Relaxed point defects in SrWO4 (I41/a)

Each is one defect in a periodic cell, named by the atoms that it adds and removes. Nearby atoms may have rearranged, and its site needn't be the most stable one. Unless it was free, the lattice is the bulk crystal's, which may come from another functional.

V in place of one Sr atom (O40Sr9VW10, charge -2, atomic moments summing to 2.6 μB), loosely relaxed in HSE06:
60
Lattice="-8.1479 -2.716 5.9669 -8.1479 -2.716 -5.9669 2.716 -8.1479 5.9669" pbc="T T T"
O -6.196 -2.717 -3.503
O -7.391 -5.339 -2.5
Sr -5.508 -6.875 -1.443
W -8.163 -4.129 -1.429
O -7.058 -8.751 -0.703
O -4.034 -4.775 -0.538
O -6.867 -3.313 -0.495
O -9.442 -4.921 -0.446
O -4.068 -7.334 0.438
O -12.36 -6.093 0.508
O -6.957 -5.984 0.452
O -4.031 -2.138 0.526
O -1.481 -0.716 0.464
O -9.546 -7.552 0.566
Sr -10.874 -9.522 1.47
V -4.138 -9.084 1.475
W -13.63 -6.795 1.532
W -8.241 -6.725 1.466
Sr -5.423 -4.149 1.49
Sr -10.923 -3.986 1.523
W -2.736 -1.373 1.496
W -2.705 -6.851 1.629
O -8.934 -10.942 2.474
O -12.859 -8.067 2.511
O -7.474 -7.9 2.524
O -8.986 -5.44 2.462
O -2.016 -2.697 2.463
O -7.355 -2.632 2.501
O -3.719 -5.706 2.692
O -1.64 -7.833 2.872
O -4.685 -8.201 3.326
O -11.619 -10.944 3.48
O -10.164 -8.117 3.479
O -11.648 -5.506 3.458
O -6.273 -5.451 3.486
O -0.832 -5.371 3.466
O -4.747 -2.69 3.515
O -6.257 -11.058 3.57
W -5.378 -6.804 4.255
W -0.154 -6.833 4.301
Sr -8.094 -9.486 4.415
W -10.892 -6.802 4.434
W -10.83 -12.201 4.47
Sr -2.695 -9.484 4.501
Sr -2.762 -4.12 4.465
Sr -8.168 -4.011 4.503
O -9.455 -11.511 5.347
O -6.61 -7.546 5.31
O -9.582 -6.096 5.417
O -4.164 -6.145 5.382
O -1.281 -7.564 5.498
O -12.089 -12.852 5.578
O -6.661 -10.294 6.439
O -9.52 -8.942 6.508
O -4.112 -8.789 6.492
O -6.751 -4.826 6.511
Sr -8.19 -6.85 7.415
W -5.41 -9.531 7.452
O -6.183 -8.204 8.359
O -7.275 -10.769 9.396

V in place of one Sr atom (O40Sr9VW10, charge -3, atomic moments summing to 1.7 μB), relaxed in HSE06:
60
Lattice="-8.1479 -2.716 5.9669 -8.1479 -2.716 -5.9669 2.716 -8.1479 5.9669" pbc="T T T"
O -6.213 -2.738 -3.507
O -7.372 -5.363 -2.5
Sr -5.467 -6.911 -1.418
W -8.128 -4.153 -1.413
O -7.11 -8.722 -0.694
O -4.024 -4.76 -0.535
O -6.843 -3.301 -0.494
O -9.384 -4.942 -0.407
O -6.974 -5.955 0.425
O -1.477 -0.748 0.397
O -12.371 -6.089 0.549
O -4.05 -2.145 0.533
O -9.586 -7.542 0.552
O -4.24 -7.247 0.605
V -4.051 -9.125 1.326
W -8.265 -6.707 1.431
Sr -10.877 -9.538 1.515
W -13.647 -6.823 1.537
Sr -10.977 -3.947 1.46
W -2.729 -1.364 1.454
Sr -5.41 -4.131 1.561
W -2.755 -6.861 1.662
O -8.885 -10.877 2.363
O -7.384 -2.646 2.424
O -12.858 -8.081 2.521
O -7.506 -7.913 2.456
O -8.998 -5.439 2.457
O -2.031 -2.677 2.46
O -3.74 -5.709 2.793
O -1.678 -7.848 2.87
O -4.569 -8.207 3.271
O -0.855 -5.365 3.439
O -10.159 -8.083 3.468
O -11.636 -5.475 3.482
O -6.291 -5.509 3.453
O -6.239 -11.095 3.586
O -11.527 -10.828 3.71
O -4.867 -2.841 3.747
W -5.302 -6.808 4.2
W -0.18 -6.817 4.294
Sr -8.114 -9.519 4.375
W -10.88 -6.783 4.442
Sr -2.695 -9.506 4.494
Sr -2.809 -4.05 4.489
Sr -8.091 -3.949 4.482
W -10.793 -12.189 4.665
O -9.142 -11.599 5.175
O -6.531 -7.6 5.229
O -9.566 -6.107 5.44
O -4.173 -6.134 5.405
O -12.312 -12.875 5.541
O -1.304 -7.572 5.479
O -6.681 -10.246 6.407
O -9.614 -8.957 6.503
O -4.076 -8.779 6.491
O -6.761 -4.876 6.514
W -5.41 -9.514 7.413
Sr -8.191 -6.848 7.417
O -6.149 -8.183 8.347
O -7.293 -10.722 9.368

Cr in place of one Sr atom (CrO40Sr9W10, charge +4), loosely relaxed in r2SCAN:
60
Lattice="-8.1479 -2.716 5.9669 -8.1479 -2.716 -5.9669 2.716 -8.1479 5.9669" pbc="T T T"
O -6.392 -2.663 -3.526
O -7.206 -5.168 -2.499
W -8.073 -3.98 -1.471
Sr -5.412 -6.805 -1.38
O -9.379 -4.818 -0.577
O -6.821 -8.696 -0.533
O -6.818 -3.249 -0.452
O -3.976 -4.757 -0.444
O -3.584 -7.586 0.288
O -9.507 -7.582 0.523
O -6.954 -5.983 0.542
O -12.262 -6.207 0.596
O -4.22 -2.059 0.688
O -6.367 -11.163 0.926
W -2.738 -1.29 1.275
W -8.268 -6.722 1.472
W -2.565 -6.726 1.513
Sr -10.786 -3.976 1.55
Cr -5.084 -10.261 1.576
Sr -10.745 -9.626 1.6
Sr -5.469 -3.993 1.571
W -13.43 -6.871 1.73
O -5.279 -8.76 2.053
O -2.016 -2.533 2.311
O -3.498 -5.461 2.361
O -8.784 -11.004 2.457
O -12.705 -8.316 2.452
O -9.001 -5.447 2.47
O -7.392 -2.622 2.51
O -1.875 -8.02 2.551
O -7.457 -7.9 2.652
O -12.068 -5.743 3.299
O -6.012 -10.8 3.427
O -6.16 -5.474 3.544
O -11.532 -10.946 3.65
O -0.87 -5.562 3.607
O -10.036 -7.87 3.669
W -5.951 -7.203 3.784
O -5.087 -2.651 4.023
O -4.257 -7.462 4.121
Sr -2.748 -3.97 4.389
Sr -8.223 -9.6 4.542
W 0.087 -6.8 4.502
W -10.988 -6.616 4.489
Sr -8.011 -3.987 4.488
Sr -2.76 -9.375 4.572
W -10.98 -12.057 4.902
O -6.768 -7.545 5.297
O -9.99 -5.394 5.447
O -9.413 -11.524 5.525
O -0.839 -7.849 5.704
O -12.397 -12.83 6.013
O -6.634 -10.236 6.411
O -4.114 -8.658 6.612
O -9.394 -8.644 6.577
O -6.551 -4.791 6.643
W -5.426 -9.472 7.505
Sr -8.059 -6.765 7.551
O -6.228 -8.212 8.506
O -7.245 -10.744 9.462

Cr in place of one Sr atom (CrO40Sr9W10, charge +2, atomic moments summing to 1.8 μB), loosely relaxed in r2SCAN:
60
Lattice="-8.1479 -2.716 5.9669 -8.1479 -2.716 -5.9669 2.716 -8.1479 5.9669" pbc="T T T"
O -9.175 -3.098 -5.147
O -6.39 -2.814 -3.437
O -7.34 -5.306 -2.485
W -8.103 -4.034 -1.491
Sr -5.448 -6.799 -1.386
O -9.426 -4.776 -0.559
O -6.898 -8.634 -0.486
O -3.962 -4.748 -0.468
O -6.83 -3.252 -0.52
O -3.648 -7.521 0.223
O -6.961 -5.903 0.515
O -3.871 -1.977 0.457
O -9.497 -7.507 0.551
O -12.254 -6.171 0.589
W -2.602 -6.715 1.426
W -8.221 -6.698 1.502
Sr -5.426 -3.932 1.513
W -2.591 -1.256 1.463
Sr -10.815 -9.586 1.603
W -13.502 -6.849 1.636
Sr -10.818 -3.996 1.563
Cr -5.149 -10.208 1.747
O -3.517 -5.452 2.301
O -8.878 -10.977 2.498
O -5.074 -8.634 2.527
O -12.776 -8.215 2.501
O -1.959 -8.009 2.49
O -9.003 -5.446 2.506
O -7.453 -2.699 2.5
O -2.036 -2.587 2.489
O -7.433 -7.894 2.62
O -6.115 -10.894 3.381
O -11.86 -5.604 3.371
O -6.202 -5.561 3.362
O -0.837 -5.471 3.501
O -11.665 -11.022 3.639
O -10.104 -8.01 3.57
W -5.719 -7.22 3.797
O -5.066 -2.685 3.969
Sr -2.776 -4.078 4.433
Sr -8.21 -9.575 4.503
Sr -2.73 -9.307 4.522
O -4.11 -7.043 4.493
W -10.895 -6.685 4.468
W 0.015 -6.713 4.5
Sr -8.028 -4.031 4.501
W -11.03 -12.121 4.885
O -6.681 -7.667 5.212
O -9.657 -5.786 5.449
O -9.492 -11.496 5.541
O -1.15 -7.522 5.608
O -12.326 -12.837 6.047
O -6.657 -10.244 6.426
O -9.39 -8.666 6.515
O -6.541 -4.877 6.531
O -4.061 -8.771 6.628
Sr -8.074 -6.797 7.447
W -5.429 -9.51 7.507
O -6.228 -8.229 8.48
O -7.358 -10.77 9.552

Cr in place of one Sr atom (CrO40Sr9W10, charge -2, atomic moments summing to 3.4 μB), loosely relaxed in r2SCAN:
60
Lattice="-8.1479 -2.716 5.9669 -8.1479 -2.716 -5.9669 2.716 -8.1479 5.9669" pbc="T T T"
O -6.208 -2.632 -3.542
O -7.389 -5.352 -2.479
Sr -5.49 -6.862 -1.464
W -8.161 -4.132 -1.412
O -7.072 -8.725 -0.718
O -4.029 -4.813 -0.516
O -6.859 -3.303 -0.481
O -9.427 -4.941 -0.415
O -4.048 -7.399 0.479
O -12.281 -6.072 0.535
O -6.93 -5.986 0.46
O -4.038 -2.162 0.523
O -1.529 -0.692 0.475
O -9.524 -7.561 0.568
Cr -4.153 -9.113 1.448
Sr -10.903 -9.504 1.468
W -13.613 -6.761 1.524
W -8.219 -6.734 1.48
Sr -5.428 -4.128 1.501
Sr -10.906 -4.044 1.506
W -2.757 -1.391 1.52
W -2.685 -6.827 1.631
O -8.986 -10.969 2.509
O -12.865 -8.079 2.498
O -7.457 -7.926 2.537
O -8.975 -5.447 2.483
O -1.976 -2.708 2.463
O -7.33 -2.616 2.539
O -3.674 -5.659 2.647
O -1.66 -7.902 2.807
O -4.657 -8.204 3.304
O -11.681 -10.91 3.447
O -0.88 -5.429 3.401
O -10.155 -8.119 3.482
O -11.671 -5.521 3.467
O -6.278 -5.469 3.461
O -4.66 -2.696 3.471
O -6.274 -11.068 3.58
W -5.397 -6.826 4.259
W -0.155 -6.844 4.29
W -10.82 -12.183 4.393
Sr -8.11 -9.503 4.423
W -10.893 -6.81 4.45
Sr -2.709 -9.512 4.514
Sr -2.761 -4.102 4.48
Sr -8.153 -4.001 4.532
O -6.631 -7.564 5.325
O -9.493 -11.477 5.382
O -9.578 -6.076 5.419
O -4.164 -6.135 5.358
O -1.313 -7.564 5.469
O -12.037 -12.81 5.594
O -6.662 -10.314 6.459
O -9.547 -8.857 6.507
O -4.133 -8.78 6.489
O -6.772 -4.801 6.517
Sr -8.164 -6.798 7.414
W -5.417 -9.529 7.478
O -6.221 -8.203 8.372
O -7.279 -10.792 9.392

Cr in place of one Sr atom (CrO40Sr9W10, charge +3, atomic moments summing to 0.9 μB), loosely relaxed in r2SCAN:
60
Lattice="-8.1479 -2.716 5.9669 -8.1479 -2.716 -5.9669 2.716 -8.1479 5.9669" pbc="T T T"
O -9.172 -3.077 -5.193
O -6.376 -2.752 -3.445
O -7.292 -5.299 -2.459
W -8.078 -4.018 -1.509
Sr -5.423 -6.808 -1.37
O -9.397 -4.759 -0.571
O -6.941 -8.59 -0.467
O -3.955 -4.774 -0.458
O -6.822 -3.25 -0.519
O -3.629 -7.564 0.292
O -9.52 -7.503 0.522
O -6.949 -5.907 0.546
O -3.924 -2.009 0.518
O -12.233 -6.161 0.596
W -2.603 -1.246 1.431
W -8.237 -6.711 1.467
W -2.592 -6.711 1.488
Sr -5.41 -3.905 1.531
Sr -10.797 -9.599 1.626
Sr -10.793 -3.97 1.583
Cr -5.143 -10.255 1.691
W -13.448 -6.826 1.686
O -5.198 -8.729 2.138
O -3.524 -5.445 2.347
O -8.849 -10.983 2.509
O -12.735 -8.225 2.511
O -1.907 -8.005 2.525
O -8.979 -5.461 2.483
O -7.449 -2.684 2.484
O -1.996 -2.546 2.464
O -7.419 -7.9 2.634
O -6.071 -10.892 3.302
O -11.895 -5.659 3.346
O -6.146 -5.473 3.512
O -0.87 -5.489 3.516
O -10.064 -8.001 3.583
O -11.625 -11.009 3.681
W -5.899 -7.193 3.77
O -5.088 -2.678 3.993
O -4.215 -7.393 4.204
Sr -2.77 -4.006 4.417
Sr -8.254 -9.599 4.544
Sr -2.681 -9.357 4.546
W -10.904 -6.699 4.473
W 0.006 -6.713 4.516
Sr -8.037 -3.989 4.52
W -11.026 -12.121 4.923
O -6.75 -7.567 5.259
O -9.71 -5.735 5.443
O -9.47 -11.532 5.555
O -1.114 -7.568 5.649
O -12.376 -12.879 6.043
O -6.647 -10.212 6.399
O -9.413 -8.655 6.538
O -4.064 -8.731 6.626
O -6.516 -4.831 6.599
W -5.424 -9.488 7.501
Sr -8.079 -6.776 7.48
O -6.217 -8.216 8.49
O -7.328 -10.745 9.567

Cr in place of one Sr atom (CrO40Sr9W10, charge +3, atomic moments summing to 0.9 μB), loosely relaxed in HSE06:
60
Lattice="-8.1479 -2.716 5.9669 -8.1479 -2.716 -5.9669 2.716 -8.1479 5.9669" pbc="T T T"
O -6.279 -2.738 -3.503
O -7.271 -5.329 -2.414
W -8.052 -4.02 -1.52
Sr -5.411 -6.839 -1.357
O -9.393 -4.709 -0.591
O -7 -8.587 -0.47
O -3.945 -4.761 -0.468
O -6.813 -3.238 -0.531
O -3.683 -7.564 0.324
O -9.448 -7.469 0.549
O -3.865 -1.932 0.547
O -12.227 -6.264 0.551
O -6.926 -5.897 0.568
O -1.071 -0.439 0.691
W -8.18 -6.705 1.497
W -2.652 -6.721 1.508
Sr -5.381 -3.885 1.54
W -2.572 -1.226 1.513
Cr -5.1 -10.407 1.562
Sr -10.819 -3.965 1.597
Sr -10.79 -9.603 1.68
O -5.285 -8.91 1.713
W -13.444 -6.864 1.669
O -3.546 -5.444 2.381
O -8.798 -10.905 2.545
O -1.953 -7.995 2.548
O -8.928 -5.436 2.451
O -7.439 -2.64 2.504
O -1.979 -2.553 2.507
O -12.715 -8.207 2.563
O -7.261 -7.817 2.741
O -5.998 -10.961 3.208
O -11.783 -5.624 3.361
O -10.003 -8.019 3.548
O -0.88 -5.446 3.511
O -11.608 -11.011 3.692
O -6.139 -5.286 3.701
O -4.888 -2.606 3.826
O -4.446 -7.615 4.027
W -6.072 -7.019 3.994
Sr -2.739 -3.989 4.422
Sr -2.69 -9.35 4.55
W -10.872 -6.738 4.454
W -0.059 -6.688 4.512
Sr -8.161 -3.953 4.486
Sr -8.262 -9.606 4.625
W -10.973 -12.19 4.843
O -9.666 -5.826 5.409
O -6.864 -7.467 5.487
O -9.505 -11.545 5.601
O -1.259 -7.455 5.599
O -12.275 -13.058 5.881
O -6.639 -10.192 6.425
O -9.467 -8.679 6.563
O -4.068 -8.695 6.629
O -6.556 -4.88 6.661
W -5.416 -9.459 7.507
Sr -8.144 -6.787 7.545
O -6.209 -8.214 8.508
O -7.417 -10.737 9.575

Cr in place of one Sr atom (CrO40Sr9W10, charge +2, atomic moments summing to 1.8 μB), loosely relaxed in HSE06:
60
Lattice="-8.1479 -2.716 5.9669 -8.1479 -2.716 -5.9669 2.716 -8.1479 5.9669" pbc="T T T"
O -9.173 -3.094 -5.137
O -6.388 -2.813 -3.451
O -7.346 -5.302 -2.483
W -8.101 -4.032 -1.496
Sr -5.449 -6.8 -1.383
O -9.42 -4.766 -0.567
O -6.9 -8.638 -0.491
O -3.962 -4.74 -0.472
O -6.832 -3.26 -0.528
O -3.648 -7.512 0.229
O -6.965 -5.913 0.52
O -3.862 -1.967 0.466
O -9.497 -7.502 0.557
O -12.259 -6.181 0.59
W -2.603 -6.714 1.427
W -8.222 -6.701 1.503
Sr -5.427 -3.932 1.511
W -2.585 -1.249 1.464
Sr -10.814 -9.593 1.608
W -13.506 -6.85 1.631
Sr -10.817 -3.992 1.565
Cr -5.148 -10.204 1.748
O -3.512 -5.453 2.298
O -8.868 -10.977 2.499
O -5.077 -8.641 2.527
O -12.785 -8.213 2.492
O -1.964 -8.006 2.486
O -8.998 -5.448 2.495
O -7.457 -2.695 2.498
O -2.038 -2.576 2.485
O -7.438 -7.892 2.618
O -6.105 -10.89 3.382
O -11.852 -5.608 3.375
O -6.195 -5.569 3.365
O -0.829 -5.473 3.509
O -10.116 -8.01 3.575
O -11.66 -11.028 3.652
W -5.72 -7.224 3.79
O -5.073 -2.682 3.976
Sr -2.766 -4.076 4.427
Sr -8.217 -9.575 4.508
Sr -2.721 -9.307 4.523
O -4.122 -7.047 4.491
W -10.895 -6.685 4.47
W 0.014 -6.713 4.502
Sr -8.035 -4.031 4.497
W -11.032 -12.124 4.892
O -6.678 -7.669 5.199
O -9.659 -5.793 5.443
O -9.499 -11.504 5.542
O -1.151 -7.512 5.605
O -12.328 -12.833 6.044
O -6.653 -10.237 6.431
O -9.394 -8.67 6.52
O -6.539 -4.876 6.53
O -4.062 -8.778 6.631
Sr -8.077 -6.805 7.449
W -5.426 -9.511 7.507
O -6.218 -8.231 8.473
O -7.364 -10.765 9.557

Cr in place of one Sr atom (CrO40Sr9W10, charge +1, atomic moments summing to 2.7 μB), loosely relaxed in HSE06:
60
Lattice="-8.1479 -2.716 5.9669 -8.1479 -2.716 -5.9669 2.716 -8.1479 5.9669" pbc="T T T"
O -6.38 -2.801 -3.446
O -7.378 -5.307 -2.523
W -8.133 -4.035 -1.537
Sr -5.46 -6.804 -1.417
O -9.435 -4.776 -0.597
O -6.889 -8.683 -0.502
O -3.973 -4.762 -0.479
O -6.862 -3.297 -0.548
O -3.705 -7.534 0.243
O -3.851 -2.005 0.44
O -6.933 -5.953 0.497
O -9.451 -7.532 0.569
O -12.313 -6.123 0.592
O -1.089 -0.469 0.782
W -2.618 -6.757 1.413
Sr -10.872 -9.571 1.525
W -8.159 -6.75 1.52
Sr -10.806 -4.044 1.53
Sr -5.44 -3.974 1.498
W -2.608 -1.271 1.478
W -13.585 -6.824 1.592
Cr -5.225 -10.105 1.788
O -3.529 -5.532 2.332
O -8.903 -10.951 2.463
O -12.835 -8.154 2.488
O -1.915 -8.019 2.466
O -8.956 -5.486 2.496
O -7.462 -2.703 2.472
O -2.062 -2.597 2.515
O -7.357 -7.954 2.581
O -4.812 -8.497 2.943
O -6.2 -5.584 3.319
O -6.15 -10.864 3.381
O -11.775 -5.563 3.419
O -10.138 -8.038 3.537
O -0.808 -5.476 3.497
O -11.689 -11.028 3.632
O -5.062 -2.682 3.942
W -5.516 -7.099 3.981
Sr -8.189 -9.53 4.462
Sr -2.719 -9.37 4.461
W -10.883 -6.719 4.471
W 0.016 -6.736 4.48
Sr -2.809 -4.144 4.462
Sr -8.047 -4.049 4.491
W -11.041 -12.132 4.862
O -4.104 -6.558 4.9
O -6.626 -7.664 5.237
O -9.609 -5.887 5.435
O -9.528 -11.471 5.54
O -1.181 -7.534 5.542
O -12.334 -12.813 6.002
O -6.681 -10.258 6.426
O -9.444 -8.667 6.493
O -6.605 -4.873 6.491
O -4.074 -8.824 6.564
Sr -8.096 -6.807 7.426
W -5.434 -9.527 7.472
O -6.205 -8.228 8.432
O -7.357 -10.77 9.514

Cr in place of one Sr atom (CrO40Sr9W10, atomic moments summing to 3.4 μB), relaxed in HSE06:
60
Lattice="-8.1479 -2.716 5.9669 -8.1479 -2.716 -5.9669 2.716 -8.1479 5.9669" pbc="T T T"
O -6.202 -2.808 -3.501
O -7.369 -5.386 -2.494
W -8.125 -4.068 -1.578
Sr -5.44 -6.851 -1.409
O -9.449 -4.759 -0.621
O -6.875 -3.309 -0.572
O -6.928 -8.716 -0.549
O -4.017 -4.807 -0.495
O -3.814 -7.567 0.382
O -9.448 -7.532 0.508
O -12.279 -6.037 0.528
O -6.868 -6.003 0.511
O -3.991 -2.087 0.489
O -1.344 -0.536 0.526
W -2.704 -1.319 1.443
Cr -5.218 -10.436 1.481
Sr -10.846 -9.521 1.503
W -13.53 -6.828 1.509
W -8.148 -6.787 1.49
W -2.67 -6.786 1.482
Sr -10.828 -4.055 1.497
Sr -5.45 -4.067 1.504
O -3.502 -5.508 2.42
O -7.427 -2.665 2.44
O -8.907 -10.958 2.462
O -12.795 -8.108 2.494
O -1.913 -8.06 2.486
O -7.446 -8.019 2.531
O -8.928 -5.496 2.455
O -2.013 -2.604 2.458
O -6.089 -10.953 3.272
O -10.129 -8.085 3.537
O -4.649 -8.04 3.511
O -11.669 -5.545 3.455
O -6.192 -5.493 3.492
O -0.818 -5.518 3.469
O -11.657 -11.011 3.585
O -4.859 -2.655 3.699
Sr -8.116 -9.492 4.439
Sr -2.735 -9.459 4.441
Sr -8.144 -4.088 4.425
W -10.887 -6.781 4.483
W -5.428 -6.782 4.471
W -0.021 -6.789 4.452
Sr -2.741 -4.083 4.465
W -10.959 -12.211 4.69
O -9.55 -11.477 5.493
O -6.701 -7.552 5.466
O -1.249 -7.577 5.492
O -9.623 -5.975 5.465
O -4.157 -6.014 5.479
O -12.274 -12.967 5.712
O -6.69 -10.255 6.414
O -4.121 -8.754 6.5
O -9.522 -8.73 6.491
O -6.676 -4.839 6.496
W -5.437 -9.505 7.44
Sr -8.149 -6.825 7.443
O -6.2 -8.237 8.436
O -7.372 -10.787 9.454

Cr in place of one Sr atom (CrO40Sr9W10, charge -1, atomic moments summing to 4.3 μB), loosely relaxed in HSE06:
60
Lattice="-8.1479 -2.716 5.9669 -8.1479 -2.716 -5.9669 2.716 -8.1479 5.9669" pbc="T T T"
O -6.179 -2.877 -3.526
O -7.384 -5.423 -2.456
W -8.121 -4.077 -1.562
Sr -5.433 -6.845 -1.438
O -6.946 -8.723 -0.555
O -9.442 -4.767 -0.59
O -6.865 -3.317 -0.555
O -4.025 -4.812 -0.508
O -3.861 -7.517 0.424
O -9.434 -7.538 0.513
O -12.24 -5.98 0.514
O -6.853 -6.008 0.515
O -4.033 -2.103 0.51
O -1.415 -0.57 0.496
W -13.5 -6.87 1.448
Cr -5.219 -10.379 1.47
Sr -10.847 -9.521 1.508
W -8.138 -6.785 1.492
W -2.679 -6.772 1.497
Sr -10.854 -4.071 1.489
Sr -5.44 -4.074 1.505
W -2.726 -1.339 1.459
O -3.485 -5.477 2.439
O -8.908 -10.927 2.454
O -12.777 -8.166 2.469
O -1.929 -8.069 2.483
O -7.432 -8.01 2.537
O -8.916 -5.492 2.457
O -7.41 -2.658 2.458
O -1.978 -2.624 2.454
O -6.096 -10.949 3.332
O -11.644 -11.002 3.549
O -10.112 -8.087 3.526
O -11.635 -5.521 3.479
O -6.198 -5.476 3.517
O -0.822 -5.526 3.453
O -4.623 -7.961 3.586
O -4.775 -2.65 3.612
Sr -8.102 -9.501 4.431
Sr -2.755 -9.5 4.415
W -0.036 -6.798 4.441
W -10.884 -6.792 4.477
W -5.448 -6.736 4.542
Sr -8.154 -4.084 4.471
Sr -2.726 -4.056 4.479
W -10.914 -12.225 4.613
O -9.558 -11.454 5.473
O -6.724 -7.574 5.48
O -1.298 -7.568 5.452
O -9.62 -6.006 5.466
O -12.222 -12.965 5.615
O -4.194 -5.941 5.556
O -6.695 -10.271 6.435
O -9.535 -8.734 6.487
O -4.146 -8.749 6.492
O -6.724 -4.895 6.473
Sr -8.151 -6.794 7.449
W -5.44 -9.513 7.451
O -6.21 -8.251 8.445
O -7.38 -10.795 9.447

Cr in place of one Sr atom (CrO40Sr9W10, charge -2, atomic moments summing to 3.4 μB), loosely relaxed in HSE06:
60
Lattice="-8.1479 -2.716 5.9669 -8.1479 -2.716 -5.9669 2.716 -8.1479 5.9669" pbc="T T T"
O -6.224 -2.677 -3.537
O -7.386 -5.343 -2.496
Sr -5.479 -6.866 -1.438
W -8.147 -4.122 -1.432
O -7.082 -8.734 -0.711
O -3.994 -4.81 -0.488
O -6.843 -3.318 -0.497
O -9.414 -4.915 -0.443
O -4.054 -7.429 0.518
O -12.313 -6.12 0.54
O -6.925 -6.008 0.489
O -4.018 -2.153 0.52
O -1.525 -0.674 0.498
O -9.525 -7.545 0.572
Cr -4.223 -9.168 1.404
Sr -10.896 -9.509 1.493
W -13.631 -6.776 1.52
W -8.219 -6.742 1.495
Sr -5.414 -4.106 1.531
Sr -10.904 -4.04 1.478
W -2.749 -1.39 1.524
W -2.672 -6.798 1.605
O -8.991 -10.982 2.506
O -12.894 -8.056 2.504
O -7.475 -7.949 2.539
O -8.961 -5.446 2.482
O -1.963 -2.701 2.457
O -7.322 -2.585 2.546
O -3.67 -5.662 2.644
O -1.701 -7.926 2.747
O -4.646 -8.215 3.257
O -0.88 -5.456 3.379
O -11.722 -10.845 3.484
O -10.16 -8.086 3.489
O -11.678 -5.527 3.481
O -6.266 -5.495 3.464
O -4.633 -2.752 3.542
O -6.247 -11.047 3.574
W -5.383 -6.848 4.228
W -0.156 -6.839 4.296
W -10.842 -12.177 4.369
Sr -8.147 -9.545 4.447
Sr -2.704 -9.508 4.509
W -10.879 -6.789 4.468
Sr -2.759 -4.098 4.468
Sr -8.135 -3.942 4.541
O -6.595 -7.589 5.295
O -4.17 -6.167 5.335
O -9.503 -11.473 5.427
O -1.327 -7.557 5.449
O -9.565 -6.042 5.415
O -12.107 -12.81 5.621
O -6.635 -10.294 6.478
O -9.541 -8.798 6.495
O -4.118 -8.773 6.491
O -6.729 -4.825 6.481
Sr -8.163 -6.807 7.403
W -5.401 -9.501 7.484
O -6.222 -8.187 8.364
O -7.31 -10.795 9.4

Cr in place of one Sr atom (CrO40Sr9W10, charge +4), loosely relaxed in HSE06:
60
Lattice="-8.1479 -2.716 5.9669 -8.1479 -2.716 -5.9669 2.716 -8.1479 5.9669" pbc="T T T"
O -9.067 -3.157 -5.14
O -6.347 -2.682 -3.566
O -7.237 -5.236 -2.447
W -8.075 -4.006 -1.466
Sr -5.41 -6.815 -1.38
O -6.827 -8.7 -0.559
O -9.406 -4.794 -0.572
O -3.953 -4.776 -0.473
O -6.822 -3.258 -0.458
O -3.62 -7.659 0.272
O -9.405 -7.607 0.596
O -12.211 -6.28 0.572
O -6.943 -5.981 0.58
O -4.232 -2.022 0.672
W -2.743 -1.288 1.269
Cr -5.031 -10.422 1.429
W -2.62 -6.767 1.489
W -8.21 -6.719 1.539
Sr -10.799 -3.962 1.538
Sr -10.732 -9.627 1.626
Sr -5.452 -3.952 1.578
O -5.355 -8.968 1.729
W -13.38 -6.881 1.732
O -3.54 -5.512 2.349
O -2.071 -2.55 2.299
O -8.742 -10.97 2.435
O -12.667 -8.298 2.512
O -8.964 -5.416 2.454
O -7.394 -2.572 2.513
O -1.935 -8.028 2.553
O -7.257 -7.785 2.787
O -12.028 -5.737 3.276
O -5.994 -10.883 3.39
O -11.51 -10.918 3.635
O -9.948 -7.837 3.643
O -0.91 -5.549 3.653
O -6.122 -5.249 3.733
O -4.951 -2.565 3.912
O -4.447 -7.588 4.04
W -6.069 -6.982 4.032
Sr -2.746 -3.936 4.383
W 0.058 -6.789 4.513
W -10.976 -6.635 4.459
Sr -8.115 -3.921 4.457
Sr -8.174 -9.608 4.564
Sr -2.814 -9.384 4.558
W -10.946 -12.057 4.847
O -10.024 -5.412 5.419
O -9.419 -11.498 5.534
O -6.878 -7.397 5.524
O -0.858 -7.828 5.712
O -12.308 -12.994 5.886
O -6.636 -10.19 6.43
O -9.433 -8.686 6.592
O -4.128 -8.609 6.609
O -6.524 -4.818 6.708
W -5.427 -9.428 7.51
Sr -8.126 -6.775 7.629
O -6.228 -8.194 8.523
O -7.31 -10.723 9.442

Sc in place of one Sr atom (O40ScSr9W10, charge -1, atomic moments summing to 1.8 μB), loosely relaxed in r2SCAN:
60
Lattice="-8.1479 -2.716 5.9669 -8.1479 -2.716 -5.9669 2.716 -8.1479 5.9669" pbc="T T T"
O -6.391 -2.607 -3.662
O -7.356 -5.278 -2.567
W -8.161 -3.99 -1.614
Sr -5.446 -6.768 -1.465
O -9.464 -4.735 -0.635
O -6.88 -3.262 -0.592
O -3.977 -4.884 -0.509
O -6.734 -8.77 -0.373
O -9.386 -7.581 0.512
O -12.332 -6 0.516
O -6.846 -5.965 0.494
O -3.943 -2.105 0.501
O -4.176 -7.754 0.665
Sr -10.897 -9.486 1.499
Sc -5.408 -9.497 1.483
W -2.764 -6.872 1.47
W -8.064 -6.839 1.498
W -13.662 -6.736 1.502
Sr -10.835 -4.092 1.498
Sr -5.408 -4.042 1.473
W -2.661 -1.273 1.476
O -7.19 -8.231 2.325
O -8.967 -10.919 2.478
O -1.888 -8.095 2.472
O -12.824 -8.025 2.47
O -8.897 -5.556 2.47
O -3.505 -5.543 2.454
O -7.397 -2.658 2.47
O -1.925 -2.597 2.462
O -6.169 -10.812 3.355
O -4.698 -8.204 3.353
O -6.217 -5.577 3.399
O -10.053 -8.055 3.481
O -11.671 -5.526 3.483
O -11.672 -10.957 3.562
O -0.651 -5.468 3.617
O -4.767 -2.675 3.609
W -5.416 -6.871 4.348
Sr -8.167 -9.521 4.441
Sr -2.692 -9.484 4.432
W -10.862 -6.792 4.469
Sr -8.124 -4.097 4.505
Sr -2.717 -4.076 4.47
W -10.945 -12.237 4.587
W 0.086 -6.774 4.594
O -4.11 -6.136 5.326
O -6.695 -7.596 5.375
O -9.658 -11.43 5.54
O -1.207 -7.577 5.541
O -9.598 -5.983 5.455
O -12.276 -12.957 5.581
O -6.726 -10.254 6.473
O -9.618 -8.75 6.475
O -4.129 -8.762 6.473
O -6.736 -4.898 6.469
O 1.45 -8.553 6.618
Sr -8.164 -6.821 7.443
W -5.428 -9.507 7.456
O -6.175 -8.207 8.436
O -7.333 -10.768 9.534
